Relaxed structures from a DFT study of these cases:
- bis(cyclopentadienyl)dimethylhafnium adsorbed on a full inhibitor layer of pyridine (bound by pyridine → pyridine*; 2.5 per nm²) on bare Ru(0001)
- the reaction HfCp2Me2 → C12H15Hf* + H* (by C-H scission; HfCp2Me2 = bis(cyclopentadienyl)dimethylhafnium) at a full inhibitor layer of pyridine (bound by pyridine → pyridine*; 2.5 per nm²) on bare Ru(0001)
- bis(cyclopentadienyl)dimethylhafnium adsorbed on a full inhibitor layer of pyridine (bound by pyridine → pyridine*; 2.5 per nm²), less one molecule per cell, on bare Ru(0001)
- the reaction HfCp2Me2 → C12H15Hf* + H* (by C-H scission; HfCp2Me2 = bis(cyclopentadienyl)dimethylhafnium) at a full inhibitor layer of pyridine (bound by pyridine → pyridine*; 2.5 per nm²), less one molecule per cell, on bare Ru(0001)

They can include metastable forms and reference structures, such as a clean host or a free molecule. Learned potentials proposed many of the starting structures, and made any amorphous part.

A slab (C32H36HfN4Ru100), relaxed in r2SCAN+rVV10 with the first 50 atoms held:
173
Lattice="13.485 0 0 -6.7425 11.6784 0 0 0 27.5" pbc="T T F"
Ru 0 1.557 6
Ru 2.697 1.557 6
Ru 5.394 1.557 6
Ru 8.091 1.557 6
Ru 10.788 1.557 6
Ru -1.349 3.893 6
Ru 1.348 3.893 6
Ru 4.045 3.893 6
Ru 6.742 3.893 6
Ru 9.439 3.893 6
Ru -2.697 6.229 6
Ru 0 6.229 6
Ru 2.697 6.229 6
Ru 5.394 6.229 6
Ru 8.091 6.229 6
Ru -4.046 8.564 6
Ru -1.349 8.564 6
Ru 1.348 8.564 6
Ru 4.045 8.564 6
Ru 6.742 8.564 6
Ru -5.394 10.9 6
Ru -2.697 10.9 6
Ru 0 10.9 6
Ru 2.697 10.9 6
Ru 5.394 10.9 6
Ru 1.348 0.779 8.126
Ru 4.045 0.779 8.126
Ru 6.742 0.779 8.126
Ru 9.439 0.779 8.126
Ru 12.136 0.779 8.126
Ru 0 3.114 8.126
Ru 2.697 3.114 8.126
Ru 5.394 3.114 8.126
Ru 8.091 3.114 8.126
Ru 10.788 3.114 8.126
Ru -1.349 5.45 8.126
Ru 1.348 5.45 8.126
Ru 4.045 5.45 8.126
Ru 6.742 5.45 8.126
Ru 9.439 5.45 8.126
Ru -2.697 7.786 8.126
Ru 0 7.786 8.126
Ru 2.697 7.786 8.126
Ru 5.394 7.786 8.126
Ru 8.091 7.786 8.126
Ru -4.046 10.121 8.126
Ru -1.349 10.121 8.126
Ru 1.348 10.121 8.126
Ru 4.045 10.121 8.126
Ru 6.742 10.121 8.126
Ru -0.003 1.548 10.241
Ru 2.705 1.551 10.23
Ru 5.387 1.555 10.239
Ru 8.098 1.57 10.239
Ru 10.797 1.565 10.244
Ru -1.358 3.883 10.243
Ru -2.716 6.23 10.241
Ru 0.01 6.221 10.225
Ru 2.692 6.211 10.236
Ru 5.391 6.233 10.237
Ru 1.346 8.572 10.241
Ru 4.057 8.561 10.236
Ru 6.734 8.56 10.247
Ru 0.001 10.883 10.248
Ru 2.686 10.891 10.235
Ru 1.345 3.894 10.253
Ru 4.037 3.89 10.258
Ru 6.754 3.879 10.255
Ru 9.445 3.882 10.252
Ru 8.077 6.226 10.262
Ru -4.048 8.568 10.256
Ru -1.363 8.56 10.255
Ru -5.384 10.885 10.258
Ru -2.697 10.904 10.264
Ru 5.404 10.889 10.26
Ru 6.787 0.717 12.329
Ru 1.365 0.775 12.265
Ru 9.463 0.806 12.267
Ru 12.179 0.766 12.275
Ru 0.007 3.047 12.339
Ru 2.702 3.124 12.276
Ru 5.381 3.166 12.334
Ru 4.017 5.441 12.272
Ru 9.39 5.436 12.276
Ru -1.391 5.463 12.314
Ru 6.712 5.466 12.28
Ru 2.651 7.725 12.304
Ru -2.71 7.758 12.335
Ru -0.004 7.789 12.263
Ru -1.301 10.08 12.285
Ru 4.07 10.169 12.343
Ru 6.76 10.172 12.287
Ru 4.068 0.804 12.376
Ru 8.064 3.11 12.382
Ru 10.805 3.082 12.39
Ru 1.328 5.403 12.364
Ru 5.362 7.775 12.377
Ru 8.079 7.757 12.39
Ru 1.393 10.075 12.357
Ru -4.054 10.164 12.412
C 5.998 0.502 14.403
N 4.729 1.094 14.405
C 4.748 2.478 14.432
C 7.25 2.673 14.439
C 0.603 3.661 14.434
N 0.616 5.053 14.366
C -0.652 5.645 14.396
C 9.072 7.395 14.432
C 3.495 7.463 14.385
N -3.063 7.775 14.422
C 2.223 8.107 14.432
N 4.722 8.122 14.401
C -2.807 9.117 14.444
C 4.621 9.515 14.431
C 2.112 9.569 14.421
C 7.229 1.216 14.466
C -0.572 2.864 14.502
C 5.921 3.277 14.484
C -1.899 3.466 14.453
C -1.874 4.921 14.46
C 8 8.32 14.521
C -5.162 9.73 14.475
C 3.404 10.246 14.492
C -3.801 10.134 14.571
H 3.808 2.935 14.724
H 1.551 3.221 14.736
H 3.54 6.412 14.673
H -0.674 6.69 14.702
H -1.769 9.366 14.665
H 5.528 10.02 14.749
H -0.738 11.143 14.727
H 8.102 0.694 14.845
H -2.733 5.46 14.833
H 8.898 6.37 14.754
H 1.391 7.52 14.802
H -5.916 10.449 14.783
H -0.469 1.851 14.878
H 5.821 4.287 14.862
H 7.042 8.005 14.916
H -3.511 11.115 14.928
H 3.447 11.261 14.875
H 10.808 2.985 15.045
H 8.032 3.167 15.017
H 1.309 9.99 15.029
H 5.756 6.197 15.688
H 3.238 4.723 15.977
C 6.012 6.212 16.739
H 1.479 6.514 16.827
H 3.234 8.55 16.933
H 4.026 3.514 16.996
C 3.361 4.383 17.013
H 6.446 4.085 17.24
H 5.77 8.368 17.201
H 2.372 4.045 17.344
C 6.016 7.373 17.54
C 6.38 5.115 17.555
C 1.931 6.923 17.719
C 2.87 7.979 17.774
Hf 4.144 5.946 18.421
C 6.605 5.599 18.861
C 6.367 6.995 18.858
C 1.736 6.446 19.033
C 3.245 8.158 19.131
H 1.112 5.613 19.316
H 3.945 8.891 19.503
H 6.885 5.008 19.718
H 6.452 7.654 19.709
C 2.541 7.211 19.906
H 4.719 3.715 20.026
C 4.139 4.623 20.231
H 3.123 4.314 20.494
H 2.626 7.072 20.973
H 4.576 5.078 21.127

A slab (C32H36HfN4Ru100), relaxed in r2SCAN+rVV10 with the first 50 atoms held:
173
Lattice="13.485 0 0 -6.7425 11.6784 0 0 0 27.5" pbc="T T F"
Ru 0 1.557 6
Ru 2.697 1.557 6
Ru 5.394 1.557 6
Ru 8.091 1.557 6
Ru 10.788 1.557 6
Ru -1.349 3.893 6
Ru 1.348 3.893 6
Ru 4.045 3.893 6
Ru 6.742 3.893 6
Ru 9.439 3.893 6
Ru -2.697 6.229 6
Ru 0 6.229 6
Ru 2.697 6.229 6
Ru 5.394 6.229 6
Ru 8.091 6.229 6
Ru -4.046 8.564 6
Ru -1.349 8.564 6
Ru 1.348 8.564 6
Ru 4.045 8.564 6
Ru 6.742 8.564 6
Ru -5.394 10.9 6
Ru -2.697 10.9 6
Ru 0 10.9 6
Ru 2.697 10.9 6
Ru 5.394 10.9 6
Ru 1.348 0.779 8.126
Ru 4.045 0.779 8.126
Ru 6.742 0.779 8.126
Ru 9.439 0.779 8.126
Ru 12.136 0.779 8.126
Ru 0 3.114 8.126
Ru 2.697 3.114 8.126
Ru 5.394 3.114 8.126
Ru 8.091 3.114 8.126
Ru 10.788 3.114 8.126
Ru -1.349 5.45 8.126
Ru 1.348 5.45 8.126
Ru 4.045 5.45 8.126
Ru 6.742 5.45 8.126
Ru 9.439 5.45 8.126
Ru -2.697 7.786 8.126
Ru 0 7.786 8.126
Ru 2.697 7.786 8.126
Ru 5.394 7.786 8.126
Ru 8.091 7.786 8.126
Ru -4.046 10.121 8.126
Ru -1.349 10.121 8.126
Ru 1.348 10.121 8.126
Ru 4.045 10.121 8.126
Ru 6.742 10.121 8.126
Ru -0.006 1.545 10.241
Ru 2.706 1.55 10.234
Ru 5.389 1.557 10.246
Ru 8.1 1.566 10.238
Ru 10.795 1.564 10.241
Ru -1.361 3.88 10.242
Ru 1.345 3.893 10.243
Ru -2.715 6.227 10.238
Ru 0.01 6.225 10.217
Ru 5.391 6.226 10.239
Ru -1.36 8.56 10.25
Ru 4.05 8.562 10.234
Ru 6.749 8.565 10.241
Ru 2.693 10.888 10.245
Ru 4.034 3.895 10.259
Ru 6.754 3.882 10.251
Ru 9.446 3.883 10.255
Ru 2.694 6.227 10.251
Ru 8.082 6.23 10.258
Ru -4.046 8.571 10.256
Ru 1.351 8.569 10.25
Ru -5.389 10.888 10.262
Ru -2.695 10.91 10.262
Ru -0.004 10.888 10.259
Ru 5.394 10.885 10.27
Ru 6.783 0.72 12.336
Ru 1.362 0.774 12.269
Ru 9.474 0.806 12.274
Ru 12.163 0.758 12.285
Ru -0.003 3.048 12.326
Ru 2.693 3.125 12.272
Ru 5.37 3.179 12.341
Ru 1.318 5.407 12.338
Ru 6.74 5.446 12.279
Ru 9.396 5.438 12.276
Ru -1.39 5.456 12.309
Ru 4.021 5.452 12.287
Ru -2.694 7.76 12.322
Ru -0.011 7.783 12.262
Ru 5.401 7.76 12.319
Ru -1.305 10.079 12.287
Ru 1.343 10.096 12.305
Ru 6.755 10.172 12.292
Ru 4.063 0.819 12.39
Ru 8.074 3.101 12.376
Ru 10.795 3.084 12.398
Ru 2.632 7.755 12.373
Ru 8.094 7.767 12.387
Ru 4.04 10.14 12.36
Ru -4.067 10.166 12.42
C 3.816 7.113 14.326
C 6.016 0.572 14.424
N 4.76 1.189 14.409
C 4.808 2.578 14.45
C 7.315 2.717 14.442
C -1.841 3.547 14.433
C 0.66 3.695 14.394
N 0.705 5.085 14.364
C -0.551 5.698 14.384
C 9.197 7.383 14.415
N -2.946 7.768 14.411
N 5.023 7.799 14.39
C -2.686 9.111 14.412
C 2.49 9.166 14.419
C 4.938 9.178 14.427
C 7.26 1.26 14.477
C -0.527 2.919 14.476
C 6 3.352 14.489
C -1.786 5.001 14.458
C 2.542 7.736 14.513
C 8.12 8.3 14.525
C -5.041 9.716 14.502
C 3.723 9.912 14.507
H 3.893 6.039 14.555
H -1.645 9.358 14.629
C -3.68 10.125 14.564
H 1.605 3.225 14.654
H 9.028 6.348 14.711
H -0.549 6.748 14.677
H 1.563 9.664 14.714
H 5.851 9.672 14.729
H 3.877 3.047 14.759
H -5.785 10.43 14.836
H -0.744 11.217 14.757
H 8.125 0.721 14.853
H -0.44 1.912 14.859
H 5.932 4.369 14.868
H -2.626 5.551 14.852
H 1.721 7.149 14.905
H 7.178 7.958 14.937
H -3.382 11.104 14.919
H 10.853 3.079 15.019
H 8.106 3.19 15.023
H 3.729 10.893 14.967
H 12.916 0.045 15.526
H 1.828 1.135 15.551
C 5.822 11.65 16.547
C 2.087 1.281 16.593
H 11.11 1.652 16.681
H 1.94 3.493 16.862
C 11.588 0.802 17.143
H -0.682 3.687 17.214
C 2.178 2.522 17.269
H 6.934 9.887 17.348
H -4.238 10.883 17.294
C 2.454 0.261 17.51
C 6.217 10.679 17.503
C -0.567 3.288 18.229
Hf 0.294 1.22 18.322
C 11.39 0.356 18.467
C 2.585 2.266 18.595
C 2.762 0.873 18.744
H -1.557 3.316 18.697
C 5.486 10.92 18.687
H 0.079 3.988 18.771
H 10.741 0.814 19.198
H 2.702 3.006 19.373
H 3.052 0.365 19.65
H 5.576 10.37 19.611
C 0.318 1.037 20.555
H 0.7 0.08 20.927
H 12.791 1.149 20.959
H 0.944 1.818 20.998

A slab (C32H36HfN4Ru100), relaxed in r2SCAN+rVV10 with the first 50 atoms held:
173
Lattice="13.485 0 0 -6.7425 11.6784 0 0 0 27.5" pbc="T T F"
Ru 0 1.557 6
Ru 2.697 1.557 6
Ru 5.394 1.557 6
Ru 8.091 1.557 6
Ru 10.788 1.557 6
Ru -1.349 3.893 6
Ru 1.348 3.893 6
Ru 4.045 3.893 6
Ru 6.742 3.893 6
Ru 9.439 3.893 6
Ru -2.697 6.229 6
Ru 0 6.229 6
Ru 2.697 6.229 6
Ru 5.394 6.229 6
Ru 8.091 6.229 6
Ru -4.046 8.564 6
Ru -1.349 8.564 6
Ru 1.348 8.564 6
Ru 4.045 8.564 6
Ru 6.742 8.564 6
Ru -5.394 10.9 6
Ru -2.697 10.9 6
Ru 0 10.9 6
Ru 2.697 10.9 6
Ru 5.394 10.9 6
Ru 1.348 0.779 8.126
Ru 4.045 0.779 8.126
Ru 6.742 0.779 8.126
Ru 9.439 0.779 8.126
Ru 12.136 0.779 8.126
Ru 0 3.114 8.126
Ru 2.697 3.114 8.126
Ru 5.394 3.114 8.126
Ru 8.091 3.114 8.126
Ru 10.788 3.114 8.126
Ru -1.349 5.45 8.126
Ru 1.348 5.45 8.126
Ru 4.045 5.45 8.126
Ru 6.742 5.45 8.126
Ru 9.439 5.45 8.126
Ru -2.697 7.786 8.126
Ru 0 7.786 8.126
Ru 2.697 7.786 8.126
Ru 5.394 7.786 8.126
Ru 8.091 7.786 8.126
Ru -4.046 10.121 8.126
Ru -1.349 10.121 8.126
Ru 1.348 10.121 8.126
Ru 4.045 10.121 8.126
Ru 6.742 10.121 8.126
Ru 5.393 1.555 10.249
Ru 8.102 1.566 10.231
Ru 10.788 1.566 10.231
Ru -1.358 3.881 10.234
Ru 1.348 3.887 10.246
Ru 6.753 3.889 10.236
Ru -2.716 6.23 10.229
Ru 0.009 6.228 10.211
Ru 2.694 6.227 10.249
Ru 5.386 6.226 10.24
Ru -4.045 8.57 10.244
Ru -1.357 8.558 10.242
Ru 1.353 8.567 10.25
Ru 4.047 8.561 10.23
Ru 6.746 8.57 10.241
Ru 2.694 10.891 10.242
Ru 0.01 1.535 10.253
Ru 2.69 1.533 10.27
Ru 4.029 3.892 10.263
Ru 9.443 3.888 10.25
Ru 8.081 6.231 10.252
Ru -5.399 10.907 10.262
Ru -2.701 10.915 10.252
Ru 0 10.887 10.251
Ru 5.4 10.893 10.273
Ru 6.801 0.711 12.326
Ru 9.491 0.805 12.271
Ru 12.108 0.77 12.293
Ru -0.015 3.083 12.309
Ru 2.687 3.129 12.279
Ru 5.379 3.174 12.323
Ru 1.309 5.419 12.334
Ru 4.014 5.444 12.295
Ru 6.731 5.445 12.273
Ru 9.394 5.447 12.271
Ru -1.401 5.468 12.293
Ru -2.696 7.771 12.323
Ru -0.012 7.785 12.258
Ru 5.397 7.765 12.313
Ru -1.305 10.081 12.272
Ru 1.347 10.092 12.297
Ru 6.74 10.152 12.307
Ru 4.113 0.8 12.377
Ru 8.082 3.101 12.354
Ru 10.793 3.112 12.372
Ru 2.631 7.755 12.378
Ru 8.087 7.766 12.36
Ru 4.031 10.129 12.358
Ru -4.037 10.153 12.355
Ru 1.424 0.793 12.601
H 13.421 0.041 13.352
C 3.804 7.095 14.318
C 6.151 0.582 14.426
N 4.902 1.205 14.388
C 4.955 2.599 14.406
C 7.461 2.728 14.433
C -0.622 3.031 14.426
C -1.936 3.638 14.421
C 0.561 3.822 14.375
C -1.883 5.084 14.441
N 0.604 5.203 14.354
C -0.657 5.802 14.359
C 9.186 7.294 14.383
N -2.961 7.68 14.407
N 5.008 7.786 14.391
C -2.682 9.013 14.396
C 2.468 9.139 14.417
C 4.914 9.161 14.437
C -5.045 9.609 14.43
C 7.395 1.271 14.459
C 6.149 3.37 14.457
H 3.888 6.02 14.543
C 2.527 7.711 14.515
C 8.11 8.208 14.501
C 3.697 9.892 14.503
C -3.682 10.023 14.466
H 1.512 3.368 14.616
H -0.671 6.854 14.647
C 1.775 0.964 14.744
H 4.027 3.075 14.713
H 9.01 6.254 14.663
H -1.655 9.262 14.668
H 1.537 9.632 14.708
H 5.831 9.657 14.719
H 8.265 0.726 14.82
H -0.555 2.008 14.75
H 6.078 4.39 14.829
H -2.723 5.627 14.832
H -5.749 10.362 14.758
H -0.617 11.226 14.76
H 2.789 1.368 14.857
H 1.706 7.115 14.895
H 7.162 7.875 14.907
H -3.42 10.996 14.851
H 8.244 3.193 15.03
H 10.771 3.158 15.017
H 3.69 10.876 14.954
H 1.094 1.761 15.112
H 12.474 0.043 15.28
C 12.682 0.062 16.342
H 2.642 3.631 16.303
H 4.532 1.753 16.754
H 6.617 9.664 16.783
H -1.242 2.185 16.89
Hf 1.526 0.712 17.012
H -4.464 9.617 17.001
C 2.701 2.962 17.148
C 6.402 10.665 17.124
C 12.579 1.202 17.182
H -3.009 10.606 17.178
C 3.702 1.998 17.398
C -4.056 10.507 17.487
C 1.77 2.919 18.208
H 0.894 3.543 18.304
C 6.578 11.129 18.448
C 12.948 0.807 18.487
C 3.405 1.38 18.633
H -4.051 10.306 18.564
H 3.98 0.597 19.099
C 2.221 1.946 19.138
H 6.944 10.542 19.277
H -0.526 1.444 19.356
H 1.737 1.675 20.063

A slab (C32H36HfN4Ru100), relaxed in r2SCAN+rVV10 with the first 50 atoms held:
173
Lattice="13.485 0 0 -6.7425 11.6784 0 0 0 27.5" pbc="T T F"
Ru 0 1.557 6
Ru 2.697 1.557 6
Ru 5.394 1.557 6
Ru 8.091 1.557 6
Ru 10.788 1.557 6
Ru -1.349 3.893 6
Ru 1.348 3.893 6
Ru 4.045 3.893 6
Ru 6.742 3.893 6
Ru 9.439 3.893 6
Ru -2.697 6.229 6
Ru 0 6.229 6
Ru 2.697 6.229 6
Ru 5.394 6.229 6
Ru 8.091 6.229 6
Ru -4.046 8.564 6
Ru -1.349 8.564 6
Ru 1.348 8.564 6
Ru 4.045 8.564 6
Ru 6.742 8.564 6
Ru -5.394 10.9 6
Ru -2.697 10.9 6
Ru 0 10.9 6
Ru 2.697 10.9 6
Ru 5.394 10.9 6
Ru 1.348 0.779 8.126
Ru 4.045 0.779 8.126
Ru 6.742 0.779 8.126
Ru 9.439 0.779 8.126
Ru 12.136 0.779 8.126
Ru 0 3.114 8.126
Ru 2.697 3.114 8.126
Ru 5.394 3.114 8.126
Ru 8.091 3.114 8.126
Ru 10.788 3.114 8.126
Ru -1.349 5.45 8.126
Ru 1.348 5.45 8.126
Ru 4.045 5.45 8.126
Ru 6.742 5.45 8.126
Ru 9.439 5.45 8.126
Ru -2.697 7.786 8.126
Ru 0 7.786 8.126
Ru 2.697 7.786 8.126
Ru 5.394 7.786 8.126
Ru 8.091 7.786 8.126
Ru -4.046 10.121 8.126
Ru -1.349 10.121 8.126
Ru 1.348 10.121 8.126
Ru 4.045 10.121 8.126
Ru 6.742 10.121 8.126
Ru 0.007 1.542 10.247
Ru 2.684 1.544 10.203
Ru 5.405 1.547 10.244
Ru 10.784 1.565 10.222
Ru -1.353 3.887 10.225
Ru 1.35 3.901 10.247
Ru 6.749 3.886 10.242
Ru -2.713 6.231 10.243
Ru 0.015 6.224 10.228
Ru -4.046 8.565 10.236
Ru -1.355 8.571 10.248
Ru 1.347 8.58 10.247
Ru 4.047 8.564 10.238
Ru 6.734 8.563 10.247
Ru -2.691 10.892 10.25
Ru 0.005 10.895 10.248
Ru 8.089 1.55 10.252
Ru 4.05 3.9 10.25
Ru 9.446 3.889 10.257
Ru 2.695 6.213 10.251
Ru 5.393 6.236 10.253
Ru 8.072 6.222 10.257
Ru -5.394 10.898 10.262
Ru 2.693 10.889 10.256
Ru 5.405 10.898 10.266
Ru 6.754 0.723 12.314
Ru 4.021 0.786 12.289
Ru 9.469 0.781 12.273
Ru 12.132 0.782 12.283
Ru 0.01 3.087 12.312
Ru 2.721 3.076 12.275
Ru 5.383 3.081 12.284
Ru 10.826 3.118 12.346
Ru 4.001 5.435 12.28
Ru 9.425 5.446 12.262
Ru -1.387 5.477 12.309
Ru 2.647 7.73 12.325
Ru -2.695 7.78 12.315
Ru 0.002 7.795 12.263
Ru -1.298 10.122 12.295
Ru 6.746 10.16 12.306
Ru 1.43 0.826 12.428
Ru 8.157 3.103 12.424
Ru 1.316 5.407 12.363
Ru 6.722 5.432 12.357
Ru 5.352 7.796 12.353
Ru 8.079 7.766 12.353
Ru 1.376 10.124 12.385
Ru -4.027 10.152 12.354
Ru 4.063 10.158 12.354
H -0.005 0.086 13.339
C 2.662 1.566 14.108
H 2.958 2.675 14.152
H 3.687 1.08 14.264
C 6.632 2.241 14.298
N 5.517 3.055 14.349
C -0.857 2.892 14.443
C 0.374 3.588 14.398
C 11.366 3.586 14.434
C 5.737 4.425 14.36
C -1.95 5.036 14.448
N 0.53 4.977 14.356
C -0.678 5.665 14.4
C 3.518 7.412 14.397
C 9.207 7.373 14.389
N -2.957 7.829 14.407
N 4.769 8.028 14.424
C -2.779 9.185 14.38
C 2.209 9.542 14.436
C -5.185 9.617 14.376
H 6.421 1.175 14.491
C 7.958 2.716 14.539
C 8.165 4.122 14.486
C 7.02 5.021 14.484
C 2.266 8.087 14.469
C 8.064 8.206 14.481
C 4.703 9.417 14.463
C -3.852 10.116 14.476
C 3.512 10.185 14.514
H -1.765 9.527 14.613
H 1.252 3.043 14.703
H 4.882 5.011 14.671
H 9.1 6.346 14.699
H 3.517 6.368 14.693
H -0.625 6.711 14.695
H 7.508 10.283 14.676
H -0.84 1.857 14.755
H -2.733 5.658 14.843
H 5.62 9.895 14.781
H 8.703 2.036 14.937
H 9.102 4.489 14.875
H 1.422 7.525 14.853
H 7.125 7.859 14.896
H -3.669 11.094 14.882
H 3.576 11.197 14.902
H 7.076 5.96 15.019
H 1.387 10.018 14.972
H 10.581 3.16 15.055
H 3.041 4.423 15.23
H 0.013 0.173 15.422
C 3.045 4.112 16.265
C 0.381 0.306 16.429
H 5.041 0.953 16.38
H 5.102 3.346 16.624
Hf 2.389 1.76 16.66
H -4.941 10.294 16.718
H 0.946 4.562 16.843
H -2.61 11.159 16.77
C 4.246 0.541 17.013
C 4.116 3.557 16.997
H -0.678 2.165 17.076
C 1.912 4.168 17.116
C -5.424 11.175 17.102
C 0.026 1.375 17.293
H 4.613 0.59 18.043
C 3.648 3.266 18.298
C 1.549 0.057 18.377
C 2.3 3.669 18.377
C 0.729 1.193 18.506
H 4.226 2.818 19.091
H -4.511 11.353 19.119
H 1.677 3.62 19.253
H 0.643 1.809 19.385

A slab (C20H20N4Ru100), relaxed in r2SCAN+rVV10 with the first 50 atoms held:
144
Lattice="13.485 0 0 -6.7425 11.6784 0 0 0 22.5" pbc="T T F"
Ru 0 1.557 6
Ru 2.697 1.557 6
Ru 5.394 1.557 6
Ru 8.091 1.557 6
Ru 10.788 1.557 6
Ru -1.349 3.893 6
Ru 1.348 3.893 6
Ru 4.045 3.893 6
Ru 6.742 3.893 6
Ru 9.439 3.893 6
Ru -2.697 6.229 6
Ru 0 6.229 6
Ru 2.697 6.229 6
Ru 5.394 6.229 6
Ru 8.091 6.229 6
Ru -4.046 8.564 6
Ru -1.349 8.564 6
Ru 1.348 8.564 6
Ru 4.045 8.564 6
Ru 6.742 8.564 6
Ru -5.394 10.9 6
Ru -2.697 10.9 6
Ru 0 10.9 6
Ru 2.697 10.9 6
Ru 5.394 10.9 6
Ru 1.348 0.779 8.126
Ru 4.045 0.779 8.126
Ru 6.742 0.779 8.126
Ru 9.439 0.779 8.126
Ru 12.136 0.779 8.126
Ru 0 3.114 8.126
Ru 2.697 3.114 8.126
Ru 5.394 3.114 8.126
Ru 8.091 3.114 8.126
Ru 10.788 3.114 8.126
Ru -1.349 5.45 8.126
Ru 1.348 5.45 8.126
Ru 4.045 5.45 8.126
Ru 6.742 5.45 8.126
Ru 9.439 5.45 8.126
Ru -2.697 7.786 8.126
Ru 0 7.786 8.126
Ru 2.697 7.786 8.126
Ru 5.394 7.786 8.126
Ru 8.091 7.786 8.126
Ru -4.046 10.121 8.126
Ru -1.349 10.121 8.126
Ru 1.348 10.121 8.126
Ru 4.045 10.121 8.126
Ru 6.742 10.121 8.126
Ru -0.002 1.548 10.232
Ru 2.696 1.553 10.219
Ru 10.786 1.568 10.228
Ru -1.353 3.881 10.242
Ru 1.354 3.892 10.237
Ru -2.713 6.229 10.247
Ru 0.011 6.227 10.221
Ru -1.356 8.57 10.247
Ru 1.344 8.581 10.248
Ru 4.051 8.564 10.238
Ru 6.739 8.557 10.246
Ru -2.694 10.895 10.249
Ru 5.402 1.557 10.252
Ru 8.088 1.554 10.253
Ru 4.05 3.894 10.261
Ru 6.742 3.884 10.251
Ru 9.452 3.887 10.259
Ru 2.696 6.216 10.253
Ru 5.394 6.23 10.254
Ru 8.073 6.226 10.264
Ru -4.048 8.569 10.251
Ru -5.389 10.884 10.25
Ru 0.004 10.899 10.252
Ru 2.691 10.89 10.255
Ru 5.402 10.889 10.264
Ru 6.741 0.734 12.316
Ru 1.356 0.781 12.259
Ru 4.013 0.796 12.271
Ru 9.466 0.788 12.274
Ru 12.16 0.78 12.266
Ru 0.026 3.05 12.33
Ru 2.702 3.08 12.277
Ru 5.363 3.074 12.335
Ru 1.328 5.412 12.34
Ru 4.004 5.426 12.284
Ru 9.431 5.442 12.269
Ru -1.38 5.47 12.31
Ru 2.657 7.74 12.321
Ru -2.695 7.78 12.312
Ru 0 7.792 12.263
Ru -1.303 10.126 12.301
Ru 4.07 10.167 12.346
Ru 6.761 10.169 12.282
Ru 8.159 3.109 12.423
Ru 10.851 3.097 12.387
Ru 6.726 5.441 12.353
Ru 5.361 7.789 12.353
Ru 8.1 7.785 12.388
Ru 1.377 10.128 12.379
Ru -4.052 10.193 12.421
C 6.664 2.244 14.332
N 5.516 3.009 14.42
C -1.815 3.547 14.442
C 0.697 3.713 14.421
C 5.679 4.378 14.431
N 0.734 5.105 14.37
C -0.525 5.709 14.382
C 3.554 7.429 14.399
C -4.289 7.556 14.441
N -2.947 7.948 14.397
N 4.813 8.032 14.411
C -2.71 9.301 14.364
C 4.77 9.424 14.429
C 2.282 9.576 14.435
H 6.502 1.172 14.529
C 7.978 2.775 14.542
C -0.487 2.931 14.491
C 8.129 4.191 14.471
C -1.758 5.009 14.456
C 6.944 5.042 14.487
C 2.315 8.124 14.475
C 8.105 8.458 14.518
H -1.663 9.588 14.538
C -5.079 9.879 14.479
C 3.588 10.209 14.507
C -3.717 10.294 14.558
H 1.646 3.252 14.698
H 4.789 4.92 14.733
H 3.535 6.382 14.69
H -0.536 6.762 14.665
H 5.703 9.895 14.72
H 9.065 4.598 14.834
H -2.589 5.577 14.849
H 9.052 6.544 14.793
H -5.833 10.586 14.808
H -0.397 1.918 14.871
H 8.754 2.138 14.949
H 1.463 7.575 14.858
H 7.161 8.128 14.938
H 1.457 10.072 14.947
H 3.666 11.219 14.897
H -3.441 11.275 14.927
H 6.974 6 14.994
H 10.912 3.085 15.077
